Relaxed point defects in Mg2Zr5O12 (P-1)

Each is one defect in a periodic cell, named by the atoms that it adds and removes. Nearby atoms may have rearranged, and its site needn't be the most stable one. Unless it was free, the lattice is the bulk crystal's, which may come from another functional.

One O vacancy (Mg12O71Zr30, charge -2), loosely relaxed in r2SCAN:
113
Lattice="-0.0075 -7.39 5.9333 -12.1172 0.008 0.0168 2.9336 -3.6242 -11.8334" pbc="T T T"
O 1.829 -4.151 -11.339
O -6.926 -3.308 -9.973
Zr -8.971 -3.189 -10.01
O -0.897 -3.628 -9.873
Zr -1.026 -5.908 -9.463
Mg -7.093 -6.068 -9.375
O -2.982 -5.314 -9.29
O -8.931 -5.231 -9.328
O -5.029 -6.838 -9.202
O -4.26 -3.26 -8.388
O 1.73 -3.254 -8.389
Zr -6.208 -2.576 -8.242
O -6.325 -4.883 -7.86
O -0.275 -5.155 -7.755
Zr -4.378 -5.361 -7.655
Zr 1.755 -5.309 -7.719
O -3.98 -7.265 -6.865
O 2.228 -7.153 -6.926
Zr -3.013 -2.327 -6.749
Zr -2.104 -8.466 -6.609
Zr -8.222 -8.435 -6.625
Zr -9.181 -2.282 -6.631
O -0.887 -2.765 -6.451
O 0.144 -8.939 -6.374
O -9.059 -4.348 -6.366
O -6.075 -8.947 -6.301
O -2.999 -4.377 -6.342
O -6.902 -2.821 -6.292
Mg -0.072 -10.966 -5.862
Mg -7.159 -4.901 -5.907
Mg -1.037 -4.84 -5.91
O -1.298 -6.861 -5.564
O -5.209 -5.365 -5.479
O -7.365 -6.939 -5.412
O 0.867 -5.388 -5.432
Zr 0.961 -7.485 -5.195
Zr -5.239 -7.449 -5.085
O -9.449 -8.718 -4.855
O -10.441 -2.587 -4.875
O -4.246 -2.504 -4.898
Zr -2.838 -10.365 -4.226
Zr -3.819 -4.416 -4.181
Zr -9.947 -4.446 -4.087
O -1.883 -4.835 -3.966
O -7.897 -4.546 -4.047
Zr -1.955 -7.227 -3.636
Mg -8.08 -7.309 -3.462
O -3.95 -6.545 -3.483
O -0.943 -1.872 -3.451
Mg -9.039 -1.149 -3.457
O 0.078 -8.012 -3.416
O -9.905 -6.472 -3.403
O -6.031 -8.058 -3.289
O -6.991 -1.904 -3.307
O -2.32 -9.016 -2.59
O -3.198 -2.939 -2.583
Mg -0.134 -9.861 -2.456
O -5.231 -4.521 -2.491
O 0.746 -4.507 -2.474
O -8.242 -9.147 -2.437
Mg -1.109 -3.712 -2.426
O -9.211 -2.996 -2.445
Zr -7.197 -3.802 -2.313
O -7.296 -6.134 -1.923
Zr 0.765 -6.565 -1.814
O -1.242 -6.452 -1.828
Zr -5.36 -6.607 -1.739
O -4.949 -8.505 -1
O 1.268 -8.405 -0.986
O -5.916 -2.389 -1.018
O 0.266 -2.291 -1.019
Zr -3.978 -3.574 -0.803
Zr -10.166 -3.543 -0.705
O -1.86 -4.05 -0.478
O -10.052 -5.609 -0.431
O -3.974 -5.63 -0.443
O -7.896 -4.081 -0.378
Mg -8.138 -6.152 0.022
Mg -2.021 -6.116 0.005
Mg -9.116 -0.034 0.022
O -2.279 -8.193 0.41
O -3.247 -2.068 0.413
O -8.3 -8.211 0.512
O -0.13 -6.658 0.516
O -6.174 -6.631 0.452
O -9.292 -2.099 0.52
O -7.157 -0.558 0.463
Zr -0.011 -8.718 0.735
Zr -0.99 -2.589 0.746
Zr -6.186 -8.675 0.854
Zr -7.137 -2.565 0.858
O -11.426 -3.847 1.045
O -5.232 -3.77 1.011
Zr -10.933 -5.697 1.842
Zr -4.791 -5.639 1.805
O -8.89 -5.85 1.884
O -2.851 -6.145 1.961
Zr -2.967 -8.435 2.356
O -4.925 -7.765 2.505
O -10.903 -7.746 2.523
O -1.908 -3.108 2.493
O -4.144 -4.206 3.323
O -6.225 -5.763 3.396
O -0.254 -5.774 3.464
Mg -2.125 -4.952 3.511
O -10.215 -4.275 3.45
Zr -8.189 -5.12 3.635
O -8.31 -7.367 4.026
Zr -0.218 -7.826 4.123
O -2.259 -7.71 4.095
Zr -6.345 -7.821 4.256
O -11.053 -6.895 5.492
O -4.931 -6.943 5.483

One O vacancy (Mg12O71Zr30, charge -4), loosely relaxed in r2SCAN:
113
Lattice="-0.0075 -7.39 5.9333 -12.1172 0.008 0.0168 2.9336 -3.6242 -11.8334" pbc="T T T"
O -4.253 -4.168 -11.362
O 1.83 -4.159 -11.333
O -6.935 -3.282 -9.975
Zr -8.975 -3.182 -10.002
O -0.895 -3.633 -9.886
Zr -1.045 -5.902 -9.479
Mg -7.097 -6.068 -9.349
O -2.99 -5.33 -9.251
O -8.933 -5.229 -9.329
O -5.039 -6.861 -9.194
O -7.307 -7.9 -8.375
O -4.266 -3.279 -8.356
O 1.72 -3.253 -8.382
Zr -6.182 -2.553 -8.258
O -6.372 -4.858 -7.857
O -0.278 -5.164 -7.755
Zr 1.747 -5.307 -7.717
Zr -4.412 -5.391 -7.637
O 2.218 -7.151 -6.929
O -3.858 -7.254 -6.815
Zr -3.012 -2.348 -6.763
Zr -2.111 -8.502 -6.647
Zr -8.221 -8.42 -6.604
Zr -9.167 -2.278 -6.633
O 0.163 -8.956 -6.399
O -9.053 -4.345 -6.368
O -0.866 -2.783 -6.439
O -6.095 -8.964 -6.258
O -2.992 -4.377 -6.321
O -6.901 -2.795 -6.303
Mg -0.065 -10.98 -5.86
Mg -7.151 -4.909 -5.906
Mg -1.038 -4.856 -5.905
O -1.262 -6.888 -5.558
O -5.21 -5.359 -5.452
O -7.404 -6.937 -5.4
O 0.877 -5.381 -5.442
Zr 0.935 -7.492 -5.205
Zr -5.178 -7.501 -5.12
O -9.481 -8.736 -4.862
O -10.436 -2.589 -4.876
O -4.248 -2.5 -4.896
Zr -2.873 -10.334 -4.304
Zr -3.806 -4.435 -4.187
Zr -9.943 -4.444 -4.088
O -1.857 -4.841 -3.97
O -7.898 -4.515 -4.049
Zr -1.976 -7.268 -3.655
Mg -8.067 -7.283 -3.456
O -0.934 -1.881 -3.456
Mg -9.029 -1.134 -3.455
O 0.091 -8.029 -3.413
O -9.906 -6.468 -3.408
O -3.935 -6.499 -3.435
O -6.076 -7.993 -3.265
O -7.002 -1.885 -3.319
O -2.266 -9.063 -2.586
O -3.183 -2.951 -2.584
Mg -0.165 -9.882 -2.471
O -5.246 -4.498 -2.484
O 0.743 -4.51 -2.474
O -8.261 -9.132 -2.443
Mg -1.113 -3.716 -2.435
O -9.223 -2.989 -2.438
Zr -7.204 -3.782 -2.291
O -7.323 -6.079 -1.916
Zr -5.375 -6.59 -1.759
Zr 0.757 -6.57 -1.822
O -1.247 -6.484 -1.83
O -4.928 -8.489 -1.009
O 1.281 -8.396 -0.977
O -5.943 -2.384 -1.029
O 0.27 -2.29 -1.017
Zr -3.985 -3.573 -0.81
Zr -10.157 -3.541 -0.685
O -1.848 -4.059 -0.483
O -10.055 -5.609 -0.433
O -3.966 -5.621 -0.445
O -7.922 -4.06 -0.36
Mg -8.142 -6.135 0.039
Mg -2.017 -6.126 -0.001
Mg -9.128 -0.031 0.025
O -2.268 -8.207 0.401
O -6.176 -6.632 0.428
O -3.239 -2.078 0.398
O -8.306 -8.198 0.509
O -0.126 -6.659 0.517
O -9.316 -2.089 0.543
Zr -0.009 -8.721 0.729
Zr -0.99 -2.595 0.744
Zr -6.173 -8.663 0.85
Zr -7.118 -2.546 0.89
O -11.433 -3.856 1.044
O -5.27 -3.757 0.993
Zr -4.774 -5.627 1.797
O -8.897 -5.842 1.899
Zr -10.919 -5.699 1.861
O -2.818 -6.17 1.958
Zr -2.969 -8.436 2.345
O -10.905 -7.754 2.522
O -4.917 -7.766 2.486
O -1.896 -3.103 2.492
O -6.216 -5.767 3.312
O -4.125 -4.196 3.293
O -0.261 -5.786 3.464
Mg -2.118 -4.948 3.498
Zr -8.157 -5.09 3.683
O -8.339 -7.379 4.035
Zr -0.218 -7.827 4.123
O -2.252 -7.741 4.097
Zr -6.358 -7.787 4.258
O -4.89 -7.014 5.448
O -11.065 -6.896 5.497

One O vacancy (Mg12O71Zr30, charge -3, atomic moments summing to 0.7 μB), loosely relaxed in r2SCAN:
113
Lattice="-0.0075 -7.39 5.9333 -12.1172 0.008 0.0168 2.9336 -3.6242 -11.8334" pbc="T T T"
O -4.238 -4.174 -11.357
O 1.831 -4.161 -11.333
O -6.931 -3.302 -9.973
Zr -8.969 -3.191 -10.007
O -0.906 -3.62 -9.88
Zr -1.033 -5.914 -9.468
Mg -7.094 -6.071 -9.359
O -2.978 -5.299 -9.278
O -8.932 -5.236 -9.327
O -5.018 -6.857 -9.196
O -7.29 -7.899 -8.375
O -4.258 -3.268 -8.379
O 1.725 -3.257 -8.388
Zr -6.198 -2.576 -8.246
O -6.354 -4.864 -7.86
O -0.275 -5.162 -7.756
Zr 1.752 -5.312 -7.721
Zr -4.397 -5.388 -7.646
O 2.225 -7.156 -6.926
O -3.881 -7.258 -6.831
Zr -3.011 -2.341 -6.754
Zr -2.123 -8.506 -6.633
Zr -8.216 -8.436 -6.616
Zr -9.173 -2.286 -6.631
O 0.149 -8.955 -6.385
O -9.058 -4.352 -6.366
O -0.876 -2.778 -6.447
O -6.088 -8.964 -6.265
O -2.994 -4.378 -6.332
O -6.903 -2.814 -6.293
Mg -0.06 -10.979 -5.859
Mg -7.157 -4.909 -5.907
Mg -1.039 -4.855 -5.911
O -1.271 -6.892 -5.558
O -5.212 -5.365 -5.464
O -7.379 -6.94 -5.403
O 0.87 -5.388 -5.433
Zr 0.95 -7.49 -5.203
Zr -5.212 -7.476 -5.111
O -9.461 -8.728 -4.854
O -10.439 -2.591 -4.876
O -4.244 -2.507 -4.896
Zr -2.86 -10.343 -4.271
Zr -3.813 -4.429 -4.187
Zr -9.944 -4.449 -4.085
O -1.87 -4.854 -3.967
O -7.898 -4.534 -4.048
Zr -1.966 -7.241 -3.647
Mg -8.074 -7.306 -3.461
O -3.941 -6.53 -3.463
O -0.936 -1.886 -3.456
Mg -9.033 -1.143 -3.455
O 0.074 -8.019 -3.419
O -9.906 -6.476 -3.402
O -6.043 -8.037 -3.284
O -6.996 -1.896 -3.311
O -2.295 -9.034 -2.585
O -3.189 -2.952 -2.587
Mg -0.145 -9.869 -2.461
O -5.24 -4.516 -2.492
O 0.743 -4.514 -2.472
O -8.247 -9.145 -2.438
Mg -1.113 -3.719 -2.431
O -9.221 -2.996 -2.442
Zr -7.2 -3.79 -2.306
O -7.307 -6.117 -1.921
Zr -5.368 -6.609 -1.751
Zr 0.765 -6.57 -1.812
O -1.247 -6.469 -1.833
O -4.941 -8.507 -1
O 1.273 -8.408 -0.987
O -5.926 -2.388 -1.022
O 0.272 -2.295 -1.017
Zr -3.983 -3.574 -0.812
Zr -10.157 -3.547 -0.692
O -1.852 -4.058 -0.481
O -10.049 -5.615 -0.433
O -3.968 -5.628 -0.449
O -7.906 -4.075 -0.375
Mg -8.136 -6.147 0.034
Mg -2.016 -6.122 0.003
Mg -9.12 -0.037 0.027
O -2.273 -8.202 0.405
O -6.171 -6.634 0.439
O -3.242 -2.078 0.408
O -8.304 -8.207 0.511
O -0.122 -6.661 0.513
O -9.301 -2.103 0.537
Zr -0.009 -8.721 0.732
Zr -0.987 -2.599 0.745
Zr -6.181 -8.671 0.854
Zr -7.124 -2.562 0.875
O -11.429 -3.858 1.046
O -5.25 -3.762 1.003
Zr -4.775 -5.635 1.795
O -8.888 -5.845 1.897
Zr -10.914 -5.701 1.856
O -2.825 -6.161 1.959
Zr -2.965 -8.438 2.352
O -10.905 -7.757 2.522
O -4.918 -7.77 2.489
O -1.9 -3.114 2.493
O -6.208 -5.763 3.333
O -4.134 -4.2 3.32
O -0.253 -5.783 3.467
Mg -2.117 -4.958 3.506
Zr -8.161 -5.104 3.676
O -8.331 -7.379 4.033
Zr -0.215 -7.833 4.121
O -2.25 -7.731 4.096
Zr -6.353 -7.792 4.262
O -4.896 -6.994 5.471
O -11.059 -6.903 5.496

One O vacancy (Mg12O71Zr30, charge -1, atomic moments summing to 0.6 μB), loosely relaxed in r2SCAN:
113
Lattice="-0.0075 -7.39 5.9333 -12.1172 0.008 0.0168 2.9336 -3.6242 -11.8334" pbc="T T T"
O -4.227 -4.149 -11.392
O 1.836 -4.145 -11.352
O -6.923 -3.322 -9.974
Zr -8.968 -3.191 -10.009
O -0.889 -3.62 -9.866
Zr -1.016 -5.906 -9.473
Mg -7.095 -6.06 -9.377
O -2.976 -5.281 -9.317
O -8.934 -5.237 -9.334
O -4.996 -6.845 -9.201
O -4.254 -3.272 -8.371
O 1.731 -3.263 -8.393
Zr -6.205 -2.573 -8.253
O -6.311 -4.903 -7.858
O -0.281 -5.167 -7.752
Zr 1.754 -5.315 -7.721
Zr -4.371 -5.367 -7.644
O 2.226 -7.168 -6.933
O -3.954 -7.283 -6.845
Zr -3.006 -2.327 -6.735
Zr -2.036 -8.461 -6.65
Zr -8.213 -8.434 -6.63
Zr -9.179 -2.292 -6.64
O 0.118 -8.934 -6.379
O -9.057 -4.357 -6.37
O -0.888 -2.771 -6.439
O -5.995 -8.965 -6.308
O -2.995 -4.38 -6.334
O -6.9 -2.828 -6.306
Mg -0.078 -10.972 -5.868
Mg -7.156 -4.908 -5.912
Mg -1.036 -4.843 -5.904
O -1.295 -6.882 -5.543
O -5.205 -5.368 -5.475
O -7.348 -6.96 -5.418
O 0.869 -5.395 -5.433
Zr 0.979 -7.477 -5.18
Zr -5.231 -7.444 -5.082
O -9.45 -8.723 -4.864
O -10.431 -2.588 -4.873
O -4.241 -2.505 -4.897
Zr -2.832 -10.425 -4.191
Zr -3.817 -4.415 -4.173
Zr -9.947 -4.449 -4.086
O -1.882 -4.85 -3.956
O -7.9 -4.574 -4.048
Zr -1.961 -7.214 -3.611
Mg -8.077 -7.31 -3.461
O -3.951 -6.542 -3.468
Mg -9.049 -1.176 -3.475
O 0.059 -8.013 -3.421
O -9.913 -6.487 -3.409
O -0.946 -1.869 -3.445
O -6.032 -8.055 -3.288
O -6.973 -1.935 -3.317
O -2.309 -9.035 -2.6
O -3.198 -2.938 -2.582
O -5.226 -4.521 -2.482
O 0.746 -4.515 -2.473
Mg -0.121 -9.851 -2.439
O -8.243 -9.151 -2.446
Mg -1.107 -3.71 -2.424
O -9.206 -3.011 -2.448
Zr -7.199 -3.831 -2.315
O -7.294 -6.133 -1.921
Zr 0.765 -6.57 -1.806
O -1.256 -6.455 -1.827
Zr -5.356 -6.609 -1.734
O -4.944 -8.506 -1
O 1.258 -8.42 -0.997
O -5.919 -2.386 -1.014
O 0.272 -2.292 -1.02
Zr -3.972 -3.578 -0.8
Zr -10.163 -3.549 -0.706
O -1.862 -4.049 -0.476
O -10.048 -5.615 -0.439
O -3.977 -5.634 -0.432
O -7.89 -4.084 -0.37
Mg -8.137 -6.161 0.018
Mg -2.023 -6.114 0.011
Mg -9.112 -0.035 0.012
O -2.277 -8.19 0.413
O -3.249 -2.054 0.406
O -8.296 -8.221 0.507
O -0.126 -6.659 0.505
O -6.175 -6.637 0.46
O -9.279 -2.103 0.523
Zr -0.004 -8.721 0.743
Zr -0.981 -2.587 0.744
Zr -6.186 -8.688 0.841
Zr -7.145 -2.551 0.847
O -11.421 -3.849 1.043
O -5.226 -3.765 1.018
Zr -10.936 -5.703 1.837
Zr -4.799 -5.644 1.794
O -8.889 -5.853 1.876
O -2.864 -6.137 1.964
Zr -2.965 -8.437 2.36
O -10.904 -7.751 2.518
O -4.932 -7.765 2.514
O -1.916 -3.111 2.485
O -4.151 -4.196 3.328
O -6.218 -5.77 3.448
O -0.249 -5.777 3.454
Mg -2.106 -4.95 3.503
O -10.201 -4.273 3.451
Zr -8.188 -5.108 3.605
O -8.287 -7.397 4.001
Zr -0.219 -7.826 4.127
O -2.264 -7.698 4.094
Zr -6.349 -7.863 4.214
O -11.035 -6.885 5.479
O -4.988 -6.904 5.514

One O vacancy (Mg12O71Zr30), loosely relaxed in r2SCAN:
113
Lattice="-0.0075 -7.39 5.9333 -12.1172 0.008 0.0168 2.9336 -3.6242 -11.8334" pbc="T T T"
O -4.221 -4.121 -11.38
O 1.839 -4.141 -11.355
Zr -2.844 -3.134 -10.077
O -6.917 -3.329 -9.975
Zr -8.962 -3.188 -10.016
O -0.91 -3.614 -9.854
Zr -1.003 -5.915 -9.469
Mg -7.087 -6.054 -9.394
O -8.926 -5.237 -9.341
O -2.974 -5.245 -9.334
O -5.016 -6.817 -9.231
O -7.259 -7.89 -8.369
O 1.731 -3.264 -8.389
O -4.25 -3.246 -8.389
Zr -6.23 -2.578 -8.245
O -6.317 -4.885 -7.85
Zr 1.753 -5.321 -7.728
O -0.281 -5.185 -7.716
Zr -4.38 -5.353 -7.645
O -3.962 -7.249 -6.916
O 2.217 -7.163 -6.916
Zr -2.002 -8.45 -6.704
Zr -2.996 -2.317 -6.722
Zr -8.217 -8.423 -6.627
Zr -9.205 -2.285 -6.638
O 0.078 -8.934 -6.394
O -0.89 -2.778 -6.398
O -5.932 -8.967 -6.289
O -9.126 -4.376 -6.307
O -3.004 -4.371 -6.34
O -6.937 -2.842 -6.301
Mg -0.072 -10.98 -5.883
Mg -7.169 -4.913 -5.906
Mg -1.02 -4.834 -5.871
O -1.249 -6.899 -5.505
O -5.2 -5.377 -5.465
O -7.313 -6.962 -5.425
Zr 0.988 -7.46 -5.165
Zr -5.209 -7.433 -5.089
O -9.43 -8.721 -4.858
O -3.242 -8.617 -4.882
O -10.46 -2.585 -4.886
O -4.251 -2.496 -4.894
Zr -3.839 -4.39 -4.156
O -7.906 -4.59 -4.052
Zr -9.966 -4.459 -4.137
O -1.904 -4.86 -3.946
Zr -1.974 -7.16 -3.561
Mg -8.079 -7.31 -3.482
O -9.938 -6.479 -3.472
Mg -9.053 -1.167 -3.472
O 0.023 -7.982 -3.414
O -3.958 -6.503 -3.417
O -0.957 -1.856 -3.442
O -5.99 -8.077 -3.313
O -6.971 -1.938 -3.318
O -2.226 -9.057 -2.566
O -3.203 -2.925 -2.576
O -5.236 -4.504 -2.468
O 0.732 -4.516 -2.475
O -9.219 -3.013 -2.473
Mg -0.128 -9.824 -2.402
O -8.238 -9.148 -2.441
Mg -1.111 -3.695 -2.42
Zr -7.211 -3.831 -2.333
O -7.303 -6.151 -1.937
Zr 0.753 -6.552 -1.814
O -1.288 -6.415 -1.829
Zr -5.369 -6.609 -1.729
O -4.967 -8.513 -0.996
O 1.238 -8.415 -1.015
O -5.923 -2.371 -1.006
O 0.261 -2.29 -1.027
Zr -3.981 -3.569 -0.796
Zr -10.172 -3.55 -0.731
O -10.047 -5.617 -0.464
O -1.875 -4.038 -0.466
O -3.994 -5.627 -0.418
O -7.895 -4.089 -0.385
Mg -8.15 -6.165 0.008
Mg -2.032 -6.094 0.029
Mg -9.113 -0.03 0
O -2.284 -8.172 0.416
O -3.257 -2.038 0.417
O -8.314 -8.222 0.506
O -6.191 -6.636 0.459
O -0.127 -6.642 0.487
O -9.273 -2.087 0.486
Zr -0.968 -2.585 0.741
Zr -6.206 -8.693 0.835
Zr -0.009 -8.708 0.754
Zr -7.168 -2.556 0.821
O -11.405 -3.84 1.04
O -5.226 -3.751 1.032
Zr -10.936 -5.696 1.835
Zr -4.816 -5.649 1.763
O -8.89 -5.842 1.87
O -2.883 -6.118 1.971
Zr -2.969 -8.427 2.365
O -4.944 -7.756 2.506
O -10.909 -7.745 2.51
O -1.927 -3.115 2.486
O -4.178 -4.177 3.342
O -0.247 -5.766 3.45
O -6.207 -5.753 3.463
Mg -2.098 -4.958 3.502
Zr -8.189 -5.086 3.597
O -8.272 -7.394 3.991
Zr -0.217 -7.819 4.123
O -2.262 -7.679 4.089
Zr -6.339 -7.863 4.198
O -11.024 -6.871 5.471
O -4.969 -6.886 5.513

One O vacancy (Mg24O143Zr60, charge +2), relaxed in r2SCAN:
227
Lattice="-13.09 6.1427 0.0058 -0.9654 13.5248 -5.9444 -9.1836 -3.6162 -11.8165" pbc="T T T"
O -20.386 13.949 -17.277
Zr -18.282 13.476 -16.957
O -16.337 12.303 -16.729
Zr -9.971 10.332 -15.969
Zr -15.94 10.396 -16.011
O -14.009 9.933 -15.802
Zr -14.096 7.604 -15.41
Zr -15.053 13.769 -15.421
O -12.087 6.78 -15.279
O -16.066 8.278 -15.268
O -9.93 8.289 -15.297
Mg -21.164 13.614 -15.337
O -17.021 14.442 -15.264
O -19.05 12.855 -15.162
O -14.328 5.708 -14.427
O -15.294 11.886 -14.405
O -10.387 4.131 -14.317
Mg -12.239 4.939 -14.282
O -17.324 10.276 -14.31
O -11.387 10.271 -14.338
Mg -13.229 11.094 -14.264
O -21.302 11.773 -14.323
O -9.226 11.763 -14.34
Zr -19.303 10.948 -14.184
O -19.39 8.645 -13.779
O -20.365 14.774 -13.807
O -12.412 2.197 -13.694
Zr -11.343 8.226 -13.659
O -13.388 8.356 -13.691
Zr -10.36 2.08 -13.646
Zr -17.461 8.157 -13.58
Zr -18.432 14.308 -13.609
O -10.84 6.37 -12.88
O -18.005 12.428 -12.855
O -11.862 12.497 -12.875
O -9.888 0.228 -12.842
O -17.048 6.252 -12.824
Zr -16.091 11.174 -12.655
Zr -15.1 5.088 -12.649
Zr -9.167 5.101 -12.588
Zr -10.179 11.235 -12.592
Zr -21.306 5.115 -12.534
O -21.182 3.048 -12.269
O -15.124 3.035 -12.267
O -9.055 3.03 -12.311
O -12.99 4.609 -12.331
O -16.091 9.13 -12.261
O -10.034 9.173 -12.331
O -13.977 10.722 -12.315
O -7.889 10.698 -12.261
O -16.952 15.426 -12.336
O -19.017 4.556 -12.2
O -19.989 10.704 -12.238
Mg -13.153 2.544 -11.857
Mg -8.121 8.623 -11.869
Mg -19.275 2.477 -11.827
Mg -20.241 8.623 -11.843
Mg -14.127 8.675 -11.831
Mg -15.162 14.585 -11.816
O -14.382 6.616 -11.452
O -13.406 0.462 -11.433
O -17.301 2.006 -11.386
O -11.251 2.003 -11.377
O -8.259 6.576 -11.38
O -18.291 8.13 -11.388
O -12.217 8.136 -11.377
O -15.373 12.677 -11.422
O -9.285 12.692 -11.374
O -13.231 14.242 -11.369
O -19.201 14.321 -11.449
O -20.406 6.563 -11.329
Zr -11.144 -0.063 -11.094
Zr -12.086 6.075 -11.145
Zr -13.077 12.167 -11.093
Zr -18.306 6.085 -10.999
Zr -19.264 12.239 -11.037
Zr -7.206 12.219 -11.021
O -9.473 -1.328 -10.795
O -10.409 4.817 -10.821
O -11.398 10.931 -10.818
O -17.35 11.003 -10.822
O -5.267 11.035 -10.825
O -16.304 4.906 -10.728
Zr -9.934 2.941 -10.058
Zr -15.913 2.983 -10.098
Zr -16.923 9.111 -10.092
Zr -17.886 15.277 -10.085
O -20.054 2.783 -9.978
O -7.896 2.815 -9.994
O -8.866 8.931 -10.006
Zr -10.913 9.067 -10.038
Zr -11.916 15.191 -10.028
O -13.968 2.525 -9.947
O -14.982 8.625 -9.871
O -15.948 14.799 -9.926
Zr -15.06 6.366 -9.501
Zr -16.058 12.447 -9.471
Zr -3.899 12.431 -9.538
Mg -8.096 0.084 -9.397
O -9.932 0.902 -9.351
O -13.059 5.576 -9.41
Mg -9.034 6.226 -9.423
O -10.887 7.023 -9.35
O -4.929 7.024 -9.372
O -14.042 11.653 -9.352
Mg -10.033 12.343 -9.41
O -5.888 13.138 -9.374
O -11.878 13.156 -9.361
O -12.112 -0.547 -9.315
O -6.971 5.459 -9.26
O -17.046 7.013 -9.324
O -7.963 11.588 -9.255
O -14.963 17.818 -9.29
O -19.102 5.463 -9.215
Mg -13.135 3.764 -8.562
O -16.288 10.573 -8.512
O -4.141 10.573 -8.534
O -17.391 2.924 -8.447
O -11.361 2.886 -8.429
O -5.247 2.874 -8.403
O -15.155 4.345 -8.388
O -9.227 4.391 -8.389
O -12.358 8.987 -8.405
O -6.191 9.021 -8.422
O -10.185 10.488 -8.411
O -13.328 15.139 -8.403
O -11.165 16.638 -8.429
Zr -19.379 3.552 -8.277
Zr -7.221 3.574 -8.264
Zr -8.175 9.677 -8.267
Mg -14.193 9.819 -8.349
Mg -15.17 15.938 -8.346
O -7.325 1.261 -7.867
O -8.258 7.389 -7.877
O -9.239 13.518 -7.888
O -15.354 13.245 -7.776
O -3.276 13.224 -7.797
Zr -11.364 0.842 -7.717
Zr -5.395 0.813 -7.675
O -13.424 1.132 -7.728
Zr -6.331 6.908 -7.673
Zr -12.315 6.95 -7.742
O -14.358 7.076 -7.747
Zr -7.303 13.046 -7.68
Zr -13.299 13.092 -7.723
O -6.893 11.139 -6.957
O -12.809 11.23 -6.951
O -18.049 5.037 -6.921
O -12.091 4.969 -6.949
O -5.921 5.003 -6.947
O -13.774 17.379 -6.933
Zr -16.336 3.883 -6.793
Zr -10.205 3.829 -6.674
Zr -3.986 3.807 -6.733
Zr -4.954 9.947 -6.737
Zr -11.129 9.961 -6.669
Zr -12.102 16.111 -6.671
O -10.068 1.784 -6.389
O -17.064 7.884 -6.362
O -11.02 7.874 -6.407
O -4.965 7.889 -6.365
O -14.953 9.493 -6.407
O -2.844 9.472 -6.411
O -11.987 14.041 -6.402
O -5.941 14.038 -6.374
O -7.919 3.305 -6.32
O -8.87 9.425 -6.325
O -9.829 15.571 -6.345
Mg -8.159 1.229 -5.924
Mg -9.119 7.351 -5.927
Mg -3.002 7.416 -5.917
Mg -15.072 7.501 -5.933
Mg -10.083 13.486 -5.949
Mg -3.996 13.551 -5.93
O -15.093 4.961 -5.553
O -6.193 0.75 -5.487
O -9.339 5.288 -5.45
O -3.251 5.333 -5.533
O -7.167 6.858 -5.486
O -10.233 11.429 -5.459
O -4.227 11.479 -5.538
O -14.183 13.01 -5.463
O -8.121 13.019 -5.5
O -2.075 13.003 -5.512
O -13.212 6.947 -5.376
Zr -1.945 10.917 -5.197
Zr -14.054 10.951 -5.188
Zr -7.17 4.81 -5.114
Zr -8.137 10.96 -5.121
Zr -12.954 4.964 -4.982
O -11.477 3.509 -4.91
O -5.228 3.603 -4.91
O -12.354 9.701 -4.894
O -6.192 9.756 -4.919
O -13.35 15.813 -4.907
Zr -4.788 1.685 -4.192
Zr -5.779 7.853 -4.188
O -2.833 1.13 -4.067
O -8.905 1.537 -4.069
O -9.856 7.7 -4.063
Zr -11.889 7.898 -4.055
O -10.821 13.804 -4.085
Zr -12.869 13.955 -4.128
O -3.846 7.384 -3.982
Zr -3.932 5.06 -3.595
O -1.915 4.242 -3.465
Mg -9.982 4.962 -3.46
Mg -10.99 11.115 -3.502
O -12.848 11.907 -3.454
O -5.902 5.738 -3.44
O -11.84 5.789 -3.424
O -7.963 4.195 -3.337
O -8.914 10.323 -3.33
O -4.119 3.113 -2.632
O -6.209 1.62 -2.503
Mg -2.095 2.391 -2.452
O -13.334 7.742 -2.457
O -7.177 7.755 -2.502
O -11.162 9.267 -2.46
Zr -8.181 2.284 -2.35
Zr -9.139 8.43 -2.332
O -9.237 6.13 -1.944
Zr -7.3 5.654 -1.753
Zr -13.354 5.712 -1.714
O -6.881 3.751 -1.034
Zr -4.949 2.553 -0.826
O -2.843 2.08 -0.475
